Relaxed structures from a DFT study of interstitial F in amorphous In-Zn oxide (In:Zn = 1:1)

They can include metastable forms and reference structures, such as a clean host or a free molecule. Learned potentials proposed many of the starting structures, and made any amorphous part.

A periodic cell (FIn36O90Zn36, charge -1), relaxed in r2SCAN:
163
Lattice="12.7925 0 0 0 12.7925 0 0 0 12.7925" pbc="T T T"
Zn 9.086 9.665 0.105
O 2.888 3.937 0.326
O 8.455 5.898 0.442
In 12.516 0.897 0.573
O 1.766 1.304 0.585
Zn 4.779 3.36 0.711
O 11.31 6.376 0.659
In 6.581 6.805 0.72
O 11.902 3.063 0.847
In 0.119 8.037 0.76
O 7.359 8.865 0.836
O 8.604 2.645 0.875
In 5.738 12.581 0.921
O 3.771 11.972 1.016
O 10.545 0.638 1.199
O 1.339 6.447 1.22
O 7.713 0.006 1.349
O 1.407 10.148 1.257
Zn 12.418 4.97 1.496
In 3.41 9.832 1.891
O 9.483 10.123 1.929
Zn 9.669 6.107 1.995
Zn 7.375 1.877 2.239
In 10.325 2.647 2.212
Zn 2.307 3.542 2.205
In 2.454 0.169 2.285
O 5.833 3.078 2.438
O 0.417 12.578 2.395
In 9.519 12.128 2.492
O 5.907 6.785 2.646
O 12.202 8.676 2.55
O 0.759 4.455 2.928
In 7.574 9.413 2.881
O 10.308 4.606 3.009
Zn 2.158 6.355 3.037
O 8.921 7.568 3.008
O 5.415 9.903 2.956
In 0.275 10.5 3.018
O 3.099 8.1 3.097
Zn 10.429 8.795 3.059
O 5.737 0.203 3.211
O 2.819 1.95 3.245
O 3.508 4.834 3.302
O 8.869 1.307 3.403
In 5.661 4.965 3.59
O 2.903 11.35 3.67
O 11.244 11.632 3.801
In 4.756 1.897 3.965
O 11.579 2.085 3.953
Zn 12.453 0.399 4.096
O 8.325 11.222 4.056
In 4.909 8.116 4.167
Zn 4.835 11.39 4.179
Zn 0.027 3.559 4.433
F 7.561 4.704 4.438
Zn 7.203 12.675 4.55
O 7.064 8.561 4.847
Zn 9.95 4.824 4.904
O 0.815 9.703 4.918
Zn 9.877 1.704 4.972
Zn 8.772 7.553 4.981
O 10.242 9.067 5.018
O 5.231 3.496 5.208
O 1.688 6.269 5.161
O 4.899 6.305 5.289
In 3.197 4.732 5.414
In 10.031 11.127 5.439
O 4.031 0.62 5.523
O 0.91 0.046 5.621
O 1.627 3.283 5.668
O 3.745 9.371 5.73
In 2.281 11.13 5.748
Zn 2.313 1.467 5.756
O 5.97 11.372 5.787
O 9.18 3.245 5.89
O 11.783 4.321 5.935
Zn 11.978 9.084 5.878
O 9.613 6.312 6.044
O 7.257 1.072 6.076
In 1.945 8.126 6.051
O 10.341 0.396 6.328
In 7.057 3.243 6.34
Zn 0.237 5.704 6.422
In 7.071 9.763 6.541
O 12.481 7.525 6.926
O 11.615 10.806 6.941
Zn 12.248 0.08 7.037
O 8.617 11.029 7.038
In 5.391 0.164 7.103
In 5.411 6.229 7.301
In 10.627 3.21 7.413
O 3.769 4.708 7.444
O 1.756 9.85 7.482
In 8.595 0.33 7.633
Zn 0.968 3.123 7.576
O 7.088 4.937 7.552
O 3.176 7.413 7.672
O 5.988 8.418 7.718
O 2.432 1.761 7.792
In 10.578 6.926 7.776
O 3.775 11.657 7.752
O 5.744 2.217 7.928
In 3.899 9.434 7.949
O 12.203 1.998 8.081
O 9.479 8.627 8.175
O 0.939 4.994 8.263
Zn 10.153 10.469 8.318
Zn 0.227 10.427 8.425
O 8.927 2.35 8.536
In 3.921 2.942 8.59
O 10.405 4.918 8.551
O 0.585 12.363 8.669
O 6.81 12.621 8.807
In 2.627 0.033 9.072
In 2.807 5.904 9.069
In 8.363 4.711 9.231
O 5.101 6.223 9.402
O 9.655 12.268 9.368
Zn 12.398 5.277 9.667
O 11.6 10.196 9.697
In 6.268 7.918 9.839
In 12.642 0.956 10.033
O 4.291 1.16 10.021
In 6.336 1.655 9.959
O 11.36 6.862 9.962
Zn 9.029 8.506 10.009
O 4.39 9.26 9.962
Zn 9.546 1.456 10.124
O 8.167 6.647 10.143
O 3.48 4.128 10.25
O 7.448 9.563 10.447
O 6.865 3.685 10.452
In 7.715 11.639 10.543
O 1.711 1.656 10.559
Zn 11.886 8.555 10.641
Zn 5.258 4.933 10.854
O 2.462 6.699 10.986
Zn 10.909 11.455 11.03
O 2.588 11.766 11.011
O 7.92 0.995 11.146
O 11.107 1.709 11.145
O 9.643 4.342 11.223
O 0.232 4.369 11.228
Zn 4.193 10.769 11.21
Zn 1.919 3.421 11.335
Zn 3.676 8.029 11.474
In 9.965 6.398 11.707
O 10.049 8.508 11.694
Zn 11.359 3.536 11.813
O 5.641 7.538 11.824
O 0.493 9 11.8
O 12.555 12.234 11.778
O 5.958 11.448 11.869
In 3.22 0.82 11.964
O 9.273 11.435 12.015
Zn 1.137 10.81 12.152
In 7.848 4.01 12.37
Zn 6.071 9.507 12.39
Zn 2.242 5.678 12.548
O 5.873 4.812 12.733
O 4.036 9.432 12.735
Zn 8.963 0.658 12.768
O 5.014 1.569 12.777

A periodic cell (FIn36O90Zn36, charge -1), relaxed in HSE06:
163
Lattice="12.7925 0 0 0 12.7925 0 0 0 12.7925" pbc="T T T"
Zn 9.052 9.655 0.095
O 2.893 3.934 0.324
O 8.429 5.895 0.451
In 12.52 0.874 0.605
O 1.77 1.23 0.561
Zn 4.779 3.359 0.693
O 11.29 6.338 0.682
In 6.551 6.786 0.692
In 0.005 7.934 0.764
O 7.33 8.845 0.825
O 8.607 2.642 0.875
O 11.895 3.003 0.866
In 5.745 12.592 0.907
O 3.813 11.967 1.061
O 10.536 0.603 1.195
O 1.358 6.493 1.231
O 1.459 10.328 1.303
O 7.7 0.008 1.352
Zn 12.262 4.906 1.671
In 3.408 9.841 1.884
O 9.424 10.144 1.921
Zn 9.559 6.067 2.045
Zn 7.367 1.888 2.236
In 10.314 2.597 2.214
Zn 2.322 3.56 2.209
In 2.455 0.158 2.287
O 5.827 3.093 2.413
O 0.414 12.632 2.443
O 12.172 8.755 2.487
In 9.498 12.13 2.505
O 5.85 6.79 2.599
In 7.56 9.409 2.862
O 5.416 9.904 2.944
O 0.775 4.447 2.957
O 10.426 4.599 2.953
Zn 2.208 6.367 2.998
O 8.921 7.607 2.987
In 0.261 10.533 3.003
O 3.104 8.134 3.102
Zn 10.414 8.847 3.05
O 5.754 0.241 3.23
O 2.867 1.947 3.202
O 3.543 4.835 3.332
O 8.873 1.316 3.396
In 5.727 4.979 3.582
O 2.923 11.406 3.727
O 11.23 11.631 3.795
In 4.777 1.944 3.965
O 11.556 2.095 3.98
F 7.765 4.928 4.038
Zn 12.429 0.406 4.131
In 4.912 8.116 4.14
O 8.325 11.227 4.069
Zn 4.849 11.409 4.148
Zn 0.039 3.547 4.467
Zn 7.194 12.675 4.562
O 7.058 8.57 4.83
Zn 9.941 4.819 4.868
O 0.807 9.694 4.888
Zn 9.851 1.701 4.995
Zn 8.775 7.563 4.952
O 10.251 9.08 5.006
O 5.426 3.525 5.165
O 1.696 6.282 5.174
O 4.926 6.322 5.272
In 3.2 4.769 5.404
In 10.029 11.118 5.439
O 0.913 0.049 5.645
O 4.095 0.761 5.579
O 1.657 3.296 5.683
O 3.736 9.368 5.726
In 2.24 11.106 5.734
Zn 2.323 1.462 5.797
O 5.946 11.372 5.785
O 9.147 3.27 5.864
Zn 11.98 9.068 5.875
O 11.801 4.31 5.986
O 9.673 6.337 5.98
In 1.965 8.13 6.033
O 7.285 1.024 6.122
O 10.329 0.36 6.313
Zn 0.256 5.709 6.445
In 7.074 3.158 6.452
In 7.04 9.769 6.511
O 12.474 7.516 6.941
O 11.614 10.794 6.939
O 8.614 10.973 7.037
In 5.398 0.146 7.117
Zn 12.234 0.097 7.051
In 5.431 6.244 7.27
In 10.583 3.243 7.43
O 3.811 4.696 7.404
O 7.076 4.941 7.521
O 1.751 9.843 7.46
In 8.607 0.265 7.648
Zn 0.934 3.135 7.573
O 3.192 7.412 7.65
O 5.987 8.43 7.708
O 2.407 1.776 7.825
In 10.587 6.882 7.76
O 3.767 11.665 7.755
In 3.887 9.437 7.927
O 5.751 2.203 7.959
O 12.168 2.016 8.075
O 9.534 8.571 8.22
O 0.985 5.004 8.306
Zn 10.167 10.42 8.313
Zn 0.225 10.444 8.414
O 8.922 2.279 8.475
O 10.228 4.945 8.507
In 3.924 2.932 8.559
O 0.585 12.377 8.677
O 6.804 12.601 8.819
In 2.882 5.903 9.045
In 2.627 0.038 9.074
In 8.286 4.787 9.232
O 5.127 6.217 9.371
O 9.652 12.232 9.373
O 11.618 10.186 9.705
Zn 12.686 5.448 9.838
In 6.214 7.947 9.844
O 4.35 9.237 9.939
In 12.651 0.96 10.036
O 4.292 1.149 10.015
In 6.329 1.631 9.975
O 11.406 6.817 10.014
Zn 8.993 8.463 10.024
Zn 9.541 1.46 10.102
O 3.528 4.114 10.213
O 8.102 6.651 10.199
O 6.904 3.663 10.441
O 7.431 9.556 10.415
In 7.698 11.618 10.544
O 1.718 1.634 10.562
Zn 11.862 8.559 10.663
Zn 5.284 4.921 10.837
O 2.407 6.666 10.936
Zn 10.891 11.457 11.011
O 2.583 11.757 11.004
O 7.925 0.978 11.131
O 11.123 1.775 11.074
Zn 4.174 10.739 11.192
O 9.688 4.357 11.273
Zn 2.029 3.355 11.353
O 0.376 4.439 11.385
Zn 3.617 7.99 11.482
In 9.964 6.384 11.736
O 10.032 8.475 11.706
Zn 11.426 3.558 11.834
O 5.588 7.527 11.818
O 12.523 12.256 11.778
O 0.426 9.004 11.894
O 5.942 11.424 11.87
In 3.231 0.771 11.966
O 9.25 11.415 12
Zn 1.102 10.82 12.192
In 7.88 4.006 12.365
Zn 6.01 9.489 12.424
Zn 1.984 5.609 12.486
O 5.012 1.552 12.749
O 5.905 4.789 12.702
O 3.986 9.416 12.724
Zn 8.949 0.632 12.768
